Relaxed structures from a DFT study of interstitial Na at the intrinsic stacking fault on (111) in GaAs (F-43m)

They can include metastable forms, forms that only their symmetry keeps from distorting, and reference structures, such as a clean host or a free molecule. Many lattices were held, and may come from another functional. Learned potentials proposed many of the starting structures, and made any amorphous part.

A periodic cell with the fault and a point defect at one site (96 As, 96 Ga and 1 Na atoms, charge +1), relaxed in r2SCAN:
193
Lattice="12.0318 -6.9465 0 0 13.8931 0 0 0 26.2312" pbc="T T T"
As 10.024 -3.476 2.434
As 4.008 -0.002 2.436
As 8.021 -0.003 2.44
As 12.029 -0.002 2.434
As 2.002 3.472 2.436
As 6.013 3.472 2.436
As 10.023 3.471 2.433
As 4.007 6.948 2.44
As 8.017 6.944 2.434
As 12.027 6.944 2.44
As 2.002 10.419 2.433
As 6.013 10.419 2.434
Ga 12.029 -4.633 3.25
Ga 6.013 -1.16 3.25
Ga 4.008 2.314 3.25
Ga 8.019 2.314 3.25
Ga 12.029 2.314 3.248
Ga 2.002 5.788 3.25
Ga 6.013 5.788 3.25
Ga 10.021 5.786 3.25
Ga 8.018 9.26 3.248
Ga 2.002 12.734 3.25
Ga 10.026 -1.161 3.25
Ga 4.007 9.264 3.25
As 12.03 -4.632 5.704
As 6.013 -1.159 5.704
As 10.025 -1.161 5.703
As 4.008 2.314 5.705
As 8.018 2.314 5.704
As 12.029 2.315 5.702
As 2.003 5.787 5.704
As 6.013 5.786 5.704
As 10.022 5.786 5.703
As 4.008 9.263 5.703
As 8.018 9.26 5.702
As 2.003 12.735 5.704
Ga 8.019 -2.317 6.512
Ga 12.03 -2.317 6.517
Ga 2.003 1.157 6.517
Ga 6.014 1.157 6.517
Ga 10.024 1.156 6.512
Ga 4.008 4.63 6.518
Ga 8.018 4.629 6.517
Ga 12.029 4.631 6.513
Ga 2.003 8.103 6.512
Ga 6.013 8.103 6.513
Ga 10.025 8.103 6.512
Ga 4.008 11.577 6.517
As 10.026 -5.79 8.967
As 8.019 -2.315 8.967
As 12.03 -2.316 8.973
As 2.004 1.157 8.974
As 6.015 1.157 8.974
As 10.023 1.157 8.967
As 4.01 4.63 8.975
As 8.021 4.631 8.973
As 2.004 8.103 8.967
As 6.014 8.102 8.967
As -0.001 11.578 8.967
As 4.009 11.576 8.973
Ga 10.022 -3.475 9.782
Ga 4.01 -0.001 9.79
Ga 8.021 -0.001 9.787
Ga 12.03 0.003 9.781
Ga 2.004 3.473 9.79
Ga 6.016 3.473 9.791
Ga 10.029 3.472 9.782
Ga 4.009 6.947 9.788
Ga 8.021 6.95 9.782
Ga 12.03 6.946 9.788
Ga 2.002 10.417 9.782
Ga 6.017 10.417 9.782
As 6.023 -3.479 12.252
As 10.018 -3.475 12.252
As 4.011 0 12.264
As 8.025 -0.002 12.259
As 12.03 0.01 12.252
As 2.005 3.475 12.264
As 6.017 3.474 12.265
As 10.035 3.471 12.252
As 12.028 6.945 12.26
As 4.011 6.952 12.26
As 8.023 6.956 12.252
As 1.998 10.415 12.252
Ga 12.02 -2.308 13.046
Ga 8.033 4.638 13.045
Ga 4.01 11.565 13.046
Ga 10.027 -5.786 13.084
Ga 8.018 -2.316 13.084
Ga 2 1.155 13.075
Ga 6.022 1.155 13.074
Ga 10.026 1.16 13.084
Ga 4.011 4.639 13.074
Ga 2.003 8.103 13.084
Ga 6.017 8.103 13.084
Ga 0.002 11.578 13.084
As 11.937 -2.257 15.519
As 1.994 1.152 15.549
As 6.034 1.151 15.548
As 4.013 4.652 15.548
As 8.122 4.69 15.518
As 4.013 11.467 15.519
As 10.036 -5.777 15.556
As 8.012 -2.312 15.555
As 10.022 1.169 15.555
As 2.003 8.095 15.555
As 6.023 8.096 15.556
As 0.014 11.582 15.555
Ga 4.012 -0.174 16.327
Ga 1.855 3.564 16.328
Ga 6.173 3.566 16.324
Ga 9.995 -3.478 16.397
Ga 8.034 -0.003 16.392
Ga 12.023 0.035 16.397
Ga 10.063 3.469 16.397
Ga 12.025 6.944 16.393
Ga 4.013 6.961 16.393
Ga 8.035 6.982 16.397
Ga 1.985 10.396 16.397
Ga 6.042 10.396 16.398
Na 4.021 2.322 17.208
As 10.022 -3.471 18.846
As 8.024 -0.001 18.844
As 12.028 0.003 18.847
As 10.032 3.476 18.847
As 12.03 6.946 18.844
As 4.011 6.951 18.844
As 8.025 6.95 18.847
As 2.005 10.416 18.846
As 6.017 10.416 18.847
As 4.011 -0.02 18.858
As 1.987 3.485 18.858
As 6.037 3.487 18.858
Ga 8.021 -4.63 19.673
Ga 12.017 -4.637 19.673
Ga 6.03 -1.166 19.674
Ga 10.027 -1.158 19.671
Ga 8.038 2.309 19.674
Ga 2.005 5.807 19.674
Ga 6.017 5.808 19.674
Ga 10.027 5.79 19.67
Ga 0.001 9.263 19.673
Ga 4.011 9.264 19.671
Ga 1.992 12.727 19.673
Ga 4.012 2.318 19.853
As 12.025 -4.631 22.124
As 6.016 -1.164 22.124
As 10.025 -1.159 22.121
As 8.025 2.316 22.125
As 12.03 2.315 22.123
As 2 5.793 22.124
As 6.018 5.793 22.125
As 10.024 5.788 22.121
As 4.009 9.262 22.122
As 8.02 9.261 22.124
As 2.002 12.73 22.124
As 4.01 2.315 22.243
Ga 8.024 -2.319 22.945
Ga 12.028 -2.315 22.945
Ga 10.029 1.154 22.945
Ga 8.021 4.632 22.945
Ga 12.026 4.628 22.945
Ga 2.003 8.109 22.945
Ga 6.014 8.109 22.945
Ga 10.021 8.101 22.945
Ga 4.009 11.575 22.945
Ga 1.972 1.139 22.967
Ga 6.047 1.139 22.968
Ga 4.009 4.668 22.968
As 8.02 -2.317 25.396
As 12.028 -2.316 25.395
As 1.997 1.153 25.412
As 6.02 1.153 25.412
As 10.025 1.156 25.396
As 4.008 4.638 25.413
As 8.02 4.63 25.395
As 12.028 4.63 25.396
As 2.003 8.104 25.396
As 6.013 8.105 25.396
As 10.023 8.102 25.396
As 4.008 11.575 25.395
Ga 6.015 -3.474 26.213
Ga 10.024 -3.476 26.213
Ga 4.008 -0.005 26.216
Ga 8.026 -0.006 26.221
Ga 2 3.474 26.216
Ga 6.017 3.474 26.216
Ga 10.024 3.471 26.213
Ga -0.001 6.946 26.213
Ga 8.018 6.946 26.213
Ga 12.023 6.941 26.221
Ga 4.008 6.954 26.221
Ga 2.001 10.419 26.213

A periodic cell with the fault and a point defect at one site (96 As, 96 Ga and 1 Na atoms, charge +1), relaxed in r2SCAN:
193
Lattice="12.0318 -6.9465 0 0 13.8931 0 0 0 26.2312" pbc="T T T"
As 6.014 -3.473 2.427
As 10.026 -3.475 2.427
As 4.009 0 2.429
As 8.02 -0.001 2.429
As 2.004 3.472 2.429
As 6.013 3.472 2.43
As 10.023 3.472 2.427
As -0.001 6.944 2.427
As 4.009 6.946 2.429
As 8.019 6.944 2.427
As 12.03 6.945 2.43
As 2.004 10.42 2.427
Ga 2.004 -1.158 3.242
Ga 6.014 -1.158 3.242
Ga 10.026 -1.159 3.241
Ga 0 2.314 3.242
Ga 4.009 2.315 3.244
Ga 8.019 2.314 3.242
Ga 12.03 2.315 3.234
Ga 2.004 5.787 3.242
Ga 6.014 5.788 3.242
Ga 10.024 5.787 3.241
Ga 4.009 9.263 3.241
Ga 8.02 9.261 3.234
As 8.02 -4.632 5.689
As 2.004 -1.158 5.701
As 6.015 -1.158 5.7
As 10.027 -1.159 5.698
As -0.001 2.315 5.701
As 4.009 2.315 5.703
As 8.02 2.315 5.7
As 12.03 2.315 5.689
As 2.004 5.788 5.7
As 6.014 5.789 5.7
As 10.023 5.787 5.698
As 4.009 9.264 5.698
Ga 4.01 -2.314 6.513
Ga 8.021 -2.319 6.504
Ga 2.004 1.158 6.513
Ga 6.015 1.158 6.513
Ga 10.029 1.158 6.504
Ga 0 4.63 6.514
Ga 4.01 4.631 6.513
Ga 8.019 4.63 6.513
Ga 12.03 4.628 6.504
Ga 2.002 8.107 6.504
Ga 6.017 8.107 6.504
Ga 10.022 8.105 6.504
As 4.01 -2.315 8.974
As 8.023 -2.324 8.961
As 2.005 1.158 8.975
As 6.015 1.158 8.975
As 10.034 1.16 8.961
As 0 4.631 8.974
As 4.01 4.631 8.976
As 8.02 4.631 8.974
As 12.029 4.623 8.961
As 1.998 8.111 8.961
As 6.021 8.111 8.961
As 10.017 8.107 8.961
Ga 6.017 -3.47 9.79
Ga 10.028 -3.475 9.789
Ga 4.011 -0.001 9.793
Ga 8.032 -0.006 9.753
Ga 2.004 3.474 9.793
Ga 6.016 3.474 9.793
Ga 10.025 3.471 9.789
Ga 0.003 6.947 9.79
Ga 8.018 6.947 9.789
Ga 12.021 6.941 9.753
Ga 4.01 6.96 9.753
Ga 2.004 10.423 9.789
As 8.103 -0.047 12.226
As 11.951 6.901 12.226
As 4.01 7.042 12.226
As 6.019 -3.46 12.262
As 10.035 -3.482 12.262
As 4.011 0.002 12.274
As 2.007 3.473 12.274
As 6.015 3.473 12.274
As 10.017 3.465 12.262
As 0.012 6.944 12.262
As 8.008 6.944 12.262
As 2.001 10.433 12.261
Ga 1.875 1.083 13.047
Ga 6.148 1.082 13.046
Ga 4.01 4.785 13.046
Ga 8.033 -2.342 13.101
Ga 12.029 -2.314 13.1
Ga 10.055 1.161 13.101
Ga 8.022 4.633 13.1
Ga 12.018 4.606 13.101
Ga 1.987 8.129 13.101
Ga 6.032 8.128 13.101
Ga 9.997 8.107 13.101
Ga 4.01 11.575 13.1
Na 4.015 2.32 14.237
As 8.027 -2.326 15.565
As 12.021 -2.308 15.565
As 1.945 1.123 15.584
As 6.078 1.123 15.584
As 10.039 1.16 15.565
As 8.033 4.639 15.565
As 12.027 4.621 15.565
As 4.011 4.704 15.585
As 1.999 8.115 15.565
As 6.023 8.115 15.565
As 10.015 8.106 15.565
As 4.011 11.565 15.565
Ga 6.02 -3.469 16.4
Ga 10.028 -3.477 16.4
Ga 4.011 -0.031 16.407
Ga 8.081 -0.033 16.422
Ga 1.979 3.49 16.407
Ga 6.044 3.49 16.407
Ga 10.026 3.47 16.4
Ga 0.005 6.949 16.4
Ga 8.017 6.949 16.4
Ga 11.974 6.914 16.422
Ga 4.011 7.016 16.422
Ga 2.002 10.424 16.4
As 6.016 -3.474 18.848
As 10.025 -3.474 18.848
As 10.027 3.473 18.848
As -0.001 6.947 18.848
As 8.021 6.947 18.848
As 2.004 10.419 18.848
As 4.01 -0.001 18.85
As 8.028 -0.004 18.862
As 2.004 3.473 18.85
As 6.016 3.473 18.85
As 12.025 6.943 18.861
As 4.01 6.954 18.862
Ga 8.021 -4.631 19.67
Ga 12.027 -4.631 19.669
Ga 6.017 -1.162 19.669
Ga 10.034 -1.162 19.676
Ga 4.01 2.315 19.667
Ga 8.025 2.316 19.669
Ga 2.002 5.792 19.669
Ga 6.019 5.792 19.669
Ga 10.019 5.785 19.676
Ga 0 9.262 19.67
Ga 4.01 9.271 19.676
Ga 2.003 12.731 19.669
As 2.004 -1.159 22.119
As 6.015 -1.158 22.119
As 10.028 -1.16 22.124
As -0.001 2.314 22.12
As 4.01 2.314 22.118
As 8.02 2.314 22.119
As 2.005 5.788 22.119
As 6.015 5.788 22.119
As 10.023 5.786 22.124
As -0.001 9.261 22.12
As 4.009 9.264 22.124
As 8.02 9.261 22.12
Ga 4.01 -2.314 22.939
Ga 8.021 -2.317 22.938
Ga 2.004 1.157 22.937
Ga 6.015 1.157 22.937
Ga 10.026 1.157 22.938
Ga 0.001 4.629 22.939
Ga 4.01 4.63 22.937
Ga 8.018 4.629 22.939
Ga 2.004 8.104 22.938
Ga 6.015 8.104 22.938
Ga 10.026 8.103 22.938
Ga -0.001 11.576 22.938
As 4.009 -2.315 25.39
As 8.02 -2.316 25.39
As 2.004 1.157 25.39
As 6.014 1.157 25.389
As 10.025 1.156 25.39
As 0 4.629 25.391
As 4.009 4.63 25.389
As 8.018 4.629 25.39
As 12.03 4.63 25.39
As 2.004 8.103 25.39
As 6.014 8.103 25.39
As 10.025 8.103 25.39
Ga 6.015 -3.473 26.204
Ga 10.026 -3.474 26.204
Ga 4.01 0 26.206
Ga 8.02 -0.001 26.205
Ga 2.005 3.472 26.206
Ga 6.014 3.472 26.206
Ga 10.025 3.472 26.204
Ga -0.001 6.945 26.204
Ga 4.01 6.946 26.205
Ga 8.02 6.945 26.204
Ga 2.005 10.42 26.204
Ga -0.001 13.892 26.206

A periodic cell with the fault and a point defect at one site (96 As, 96 Ga and 1 Na atoms, charge +1), relaxed in r2SCAN:
193
Lattice="12.0318 -6.9465 0 0 13.8931 0 0 0 26.2312" pbc="T T T"
As 6.023 -3.468 2.441
As 10.034 -3.469 2.443
As 0.007 0.005 2.44
As 4.017 0.005 2.44
As 8.029 0.005 2.441
As 2.012 3.478 2.44
As 6.022 3.478 2.443
As 10.033 3.478 2.44
As 0.007 6.952 2.441
As 4.018 6.952 2.44
As 8.028 6.952 2.44
As 2.012 10.426 2.443
Ga 8.028 -4.626 3.255
Ga 2.012 -1.151 3.256
Ga 6.023 -1.152 3.254
Ga 10.034 -1.153 3.255
Ga 0.008 2.32 3.256
Ga 4.017 2.32 3.256
Ga 8.028 2.321 3.255
Ga 2.013 5.794 3.254
Ga 6.023 5.794 3.255
Ga 10.033 5.794 3.254
Ga 0.007 9.267 3.255
Ga 4.018 9.267 3.255
As 8.025 -4.626 5.708
As 2.01 -1.153 5.71
As 6.021 -1.153 5.708
As 10.031 -1.153 5.708
As 0.005 2.32 5.709
As 4.015 2.32 5.709
As 8.027 2.321 5.708
As 2.01 5.793 5.707
As 6.022 5.794 5.708
As 10.032 5.793 5.707
As 0.005 9.265 5.708
As 4.016 9.266 5.708
Ga 10.03 -5.784 6.518
Ga 4.016 -2.312 6.519
Ga 8.026 -2.311 6.521
Ga 2.011 1.162 6.523
Ga 6.022 1.163 6.519
Ga 10.032 1.162 6.521
Ga 0.004 4.636 6.519
Ga 4.017 4.637 6.518
Ga 8.027 4.636 6.52
Ga 2.011 8.108 6.52
Ga 6.021 8.109 6.521
Ga 0.005 11.58 6.518
As 10.025 -5.786 8.972
As 4.014 -2.317 8.973
As 8.023 -2.313 8.975
As 2.008 1.16 8.978
As 6.022 1.161 8.973
As 10.029 1.16 8.976
As -0.001 4.636 8.973
As 4.016 4.636 8.972
As 8.024 4.634 8.975
As 2.008 8.106 8.975
As 6.018 8.107 8.976
As 0.001 11.576 8.972
Ga 6.02 -3.472 9.794
Ga 10.028 -3.471 9.791
Ga 4.02 -0.001 9.781
Ga 8.026 0.001 9.794
Ga 2.008 3.483 9.781
Ga 6.019 3.476 9.791
Ga 10.027 3.474 9.794
Ga 8.022 6.948 9.794
Ga 12.028 6.945 9.78
Ga 0.003 6.951 9.794
Ga 4.013 6.951 9.793
Ga 2.008 10.421 9.79
As 6.02 -3.475 12.265
As 10.024 -3.472 12.261
As 4.028 -0.01 12.251
As 8.026 -0.001 12.264
As 2.006 3.492 12.251
As 6.021 3.475 12.261
As 10.025 3.471 12.264
As 8.019 6.945 12.264
As 12.016 6.937 12.25
As 0.001 6.95 12.265
As 4.013 6.95 12.264
As 2.006 10.416 12.261
Ga 2.006 1.157 12.977
Ga 10.02 -5.785 13.08
Ga 8.021 -2.314 13.089
Ga 12.024 -2.311 13.079
Ga 6.025 1.162 13.079
Ga 10.028 1.158 13.089
Ga 4.019 4.636 13.079
Ga 8.024 4.631 13.089
Ga 2.007 8.103 13.089
Ga 6.017 8.104 13.089
Ga 0.001 11.569 13.079
Ga 4.011 11.568 13.079
As 2.009 1.158 15.445
As 8.027 -2.318 15.561
As 12.016 -2.297 15.552
As 6.043 1.163 15.551
As 10.029 1.158 15.561
As 4.03 4.649 15.551
As 8.019 4.629 15.56
As 12.027 4.608 15.552
As 2.007 8.108 15.56
As 6.018 8.104 15.561
As 10.005 8.109 15.552
As 4.02 11.552 15.551
Ga 4.074 -0.036 16.341
Ga 2.007 3.542 16.341
Ga 11.979 6.914 16.341
Ga 6.031 -3.48 16.385
Ga 10.028 -3.473 16.387
Ga 8.036 -0.008 16.385
Ga 6.019 3.473 16.387
Ga 10.017 3.468 16.384
Ga 8.013 6.939 16.385
Ga 0.003 6.96 16.385
Ga 4.012 6.961 16.385
Ga 2.007 10.419 16.386
Na 2.02 1.164 18.022
As 10.011 -3.461 18.843
As 8.047 0.002 18.842
As 12.026 0.017 18.842
As 6.041 3.486 18.843
As 10.023 3.458 18.842
As 8.007 6.948 18.842
As 4.027 6.965 18.842
As 2.009 10.397 18.843
As 6.029 10.403 18.842
As 4.116 -0.057 18.887
As 2.011 3.59 18.887
As 11.943 6.894 18.885
Ga 11.983 -4.596 19.716
Ga 6.116 -1.211 19.712
Ga 10.04 -1.152 19.68
Ga 4.072 2.349 19.719
Ga 8.027 2.308 19.679
Ga 12.027 2.321 19.679
Ga 9.942 5.738 19.71
Ga 6.013 5.796 19.679
Ga 2.011 5.899 19.711
Ga 4.024 9.268 19.68
Ga 8.025 9.253 19.679
Ga 2.012 12.673 19.716
As 8.026 -4.629 22.129
As 10.032 -1.154 22.13
As 8.029 2.317 22.129
As 6.022 5.793 22.129
As 10.022 5.785 22.149
As 0.005 9.264 22.129
As 4.018 9.264 22.13
As 2.011 -1.162 22.152
As 6.032 -1.161 22.151
As 0 2.321 22.152
As 4.022 2.321 22.154
As 2.011 5.803 22.15
Ga 10.022 -5.788 22.959
Ga 4.023 -2.321 22.959
Ga 8.037 -2.319 22.963
Ga 2.011 1.16 22.953
Ga 6.033 1.16 22.959
Ga 10.033 1.16 22.952
Ga 0.002 4.643 22.959
Ga 4.022 4.644 22.959
Ga 8.017 4.628 22.962
Ga 2.011 8.118 22.963
Ga 6.022 8.107 22.952
Ga 0 11.572 22.959
As 10.031 -5.787 25.406
As 4.019 -2.313 25.407
As 8.031 -2.315 25.409
As 2.011 1.161 25.402
As 6.024 1.16 25.407
As 10.033 1.161 25.401
As 0.006 4.637 25.407
As 4.016 4.637 25.406
As 8.023 4.632 25.409
As 2.011 8.113 25.409
As 6.022 8.108 25.402
As 0.004 11.58 25.406
Ga 6.024 -3.471 26.222
Ga 10.035 -3.471 26.224
Ga 0.005 0.003 26.221
Ga 4.017 0.004 26.22
Ga 8.03 0.003 26.221
Ga 2.011 3.477 26.22
Ga 6.02 3.476 26.225
Ga 10.031 3.475 26.221
Ga 8.025 6.949 26.221
Ga 0.006 6.952 26.222
Ga 4.017 6.953 26.221
Ga 2.011 10.426 26.224

A periodic cell with the fault and a point defect at one site (96 As, 96 Ga and 1 Na atoms, charge +1), relaxed in r2SCAN:
193
Lattice="12.0318 -6.9465 0 0 13.8931 0 0 0 26.2312" pbc="T T T"
As 6.022 -3.475 2.424
As 10.029 -3.469 2.423
As 0.003 0.001 2.425
As 4.017 -0.015 2.409
As 8.03 0.001 2.424
As 1.996 3.485 2.409
As 6.038 3.485 2.41
As 10.036 3.478 2.422
As 0.002 6.952 2.423
As 4.017 6.953 2.424
As 8.031 6.951 2.422
As 2.011 10.419 2.423
Ga 4.017 2.319 3.13
Ga 8.028 -4.628 3.241
Ga 12.03 -4.63 3.231
Ga 6.028 -1.161 3.231
Ga 10.034 -1.156 3.241
Ga 8.036 2.316 3.232
Ga 2.009 5.8 3.231
Ga 6.024 5.8 3.231
Ga 10.03 5.79 3.241
Ga 0.006 9.265 3.241
Ga 4.016 9.267 3.241
Ga 2.006 12.733 3.232
As 4.016 2.318 5.589
As 8.029 -4.628 5.702
As 12.014 -4.621 5.693
As 6.029 -1.18 5.693
As 10.036 -1.156 5.702
As 8.051 2.325 5.693
As 1.993 5.81 5.693
As 6.04 5.81 5.693
As 10.029 5.79 5.702
As 0.006 9.266 5.702
As 4.017 9.269 5.702
As 2.005 12.714 5.693
Ga 4.017 -2.314 6.527
Ga 8.04 -2.319 6.524
Ga 1.954 1.128 6.479
Ga 6.081 1.126 6.479
Ga 10.045 1.154 6.524
Ga 0.005 4.635 6.527
Ga 8.029 4.635 6.526
Ga 12.026 4.628 6.524
Ga 4.017 4.702 6.479
Ga 2.012 8.121 6.524
Ga 6.022 8.121 6.524
Ga 10.022 8.1 6.524
Na 4.023 2.322 8.171
As 8.036 -2.331 8.982
As 12.016 -2.3 8.984
As 1.914 1.105 9.023
As 6.123 1.102 9.024
As 10.052 1.162 8.981
As 8.049 4.646 8.983
As 12.029 4.617 8.982
As 4.017 4.751 9.024
As 1.999 8.124 8.981
As 6.033 8.124 8.981
As 10.013 8.108 8.982
As 4.017 11.556 8.983
Ga 6.031 -3.467 9.827
Ga 10.032 -3.481 9.826
Ga 10.035 3.467 9.826
Ga 0.014 6.955 9.827
Ga 8.02 6.956 9.826
Ga 2.002 10.427 9.826
Ga 4.018 -0.062 9.862
Ga 8.122 -0.052 9.856
Ga 1.956 3.51 9.862
Ga 6.079 3.509 9.862
Ga 11.947 6.897 9.855
Ga 4.017 7.059 9.856
As 6.022 -3.468 12.288
As 10.032 -3.474 12.288
As 4.016 -0.004 12.307
As 8.039 -0.005 12.304
As 2.004 3.48 12.308
As 6.027 3.48 12.307
As 10.03 3.473 12.287
As 0.007 6.949 12.288
As 8.023 6.949 12.287
As 12.024 6.942 12.304
As 4.015 6.965 12.304
As 2.007 10.425 12.287
Ga 10.022 -5.785 13.125
Ga 8.028 -2.322 13.125
Ga 12.026 -2.308 13.126
Ga 2.003 1.156 13.116
Ga 6.028 1.157 13.116
Ga 10.04 1.162 13.125
Ga 4.016 4.641 13.116
Ga 8.035 4.639 13.127
Ga 2.003 8.113 13.124
Ga 6.026 8.114 13.125
Ga 0.001 11.572 13.125
Ga 4.014 11.569 13.126
As 10.028 -5.785 15.583
As 4.014 -2.316 15.584
As 8.025 -2.315 15.583
As 2.007 1.16 15.576
As 6.021 1.16 15.577
As 10.032 1.162 15.584
As 0 4.635 15.584
As 4.014 4.636 15.576
As 8.028 4.635 15.585
As 2.007 8.108 15.583
As 6.022 8.108 15.583
As 0.003 11.578 15.583
Ga 6.02 -3.471 16.403
Ga 10.029 -3.471 16.404
Ga 0.002 0.002 16.397
Ga 4.015 0.002 16.395
Ga 8.027 0.002 16.398
Ga 2.009 3.476 16.396
Ga 6.021 3.476 16.396
Ga 10.031 3.476 16.404
Ga 0.004 6.95 16.403
Ga 4.015 6.951 16.398
Ga 8.025 6.95 16.404
Ga 2.008 10.422 16.403
As 0.003 0.003 18.846
As 4.013 0.003 18.846
As 8.023 0.003 18.848
As 2.008 3.476 18.846
As 6.017 3.475 18.846
As 4.013 6.948 18.847
As 6.018 -3.471 18.851
As 10.029 -3.471 18.852
As 10.029 3.476 18.852
As 0.002 6.949 18.852
As 8.024 6.949 18.852
As 2.008 10.422 18.852
Ga 8.024 -4.628 19.665
Ga 2.008 -1.154 19.662
Ga 6.018 -1.155 19.662
Ga 10.028 -1.154 19.663
Ga 0.003 2.318 19.662
Ga 4.013 2.318 19.661
Ga 8.023 2.318 19.662
Ga 2.008 5.791 19.662
Ga 6.018 5.79 19.662
Ga 10.031 5.792 19.663
Ga 0.003 9.265 19.665
Ga 4.013 9.263 19.663
As 8.025 -4.628 22.118
As 2.009 -1.155 22.115
As 6.019 -1.155 22.115
As 10.027 -1.154 22.115
As 0.004 2.318 22.115
As 4.014 2.318 22.115
As 8.024 2.319 22.115
As 2.008 5.791 22.115
As 6.019 5.791 22.115
As 10.032 5.793 22.115
As 0.003 9.265 22.118
As 4.014 9.262 22.115
Ga 10.031 -5.785 22.929
Ga 4.014 -2.315 22.924
Ga 8.024 -2.312 22.929
Ga 2.009 1.16 22.927
Ga 6.02 1.16 22.927
Ga 10.029 1.161 22.929
Ga 0.001 4.635 22.924
Ga 4.014 4.634 22.928
Ga 8.027 4.635 22.924
Ga 2.009 8.106 22.929
Ga 6.02 8.106 22.929
Ga 0.005 11.581 22.929
As 10.033 -5.785 25.385
As 4.016 -2.319 25.379
As 8.025 -2.312 25.385
As 2.01 1.16 25.383
As 6.022 1.16 25.383
As 10.031 1.162 25.385
As 0 4.637 25.379
As 4.016 4.635 25.384
As 8.032 4.637 25.379
As 2.01 8.106 25.385
As 6.022 8.106 25.385
As 0.007 11.581 25.385
Ga 6.022 -3.472 26.196
Ga 10.03 -3.469 26.195
Ga 0.005 0.003 26.197
Ga 4.016 -0.004 26.183
Ga 8.027 0.003 26.196
Ga 2.004 3.48 26.183
Ga 6.027 3.48 26.184
Ga 10.034 3.477 26.195
Ga 0.003 6.951 26.196
Ga 4.016 6.95 26.196
Ga 8.028 6.951 26.195
Ga 2.011 10.421 26.195
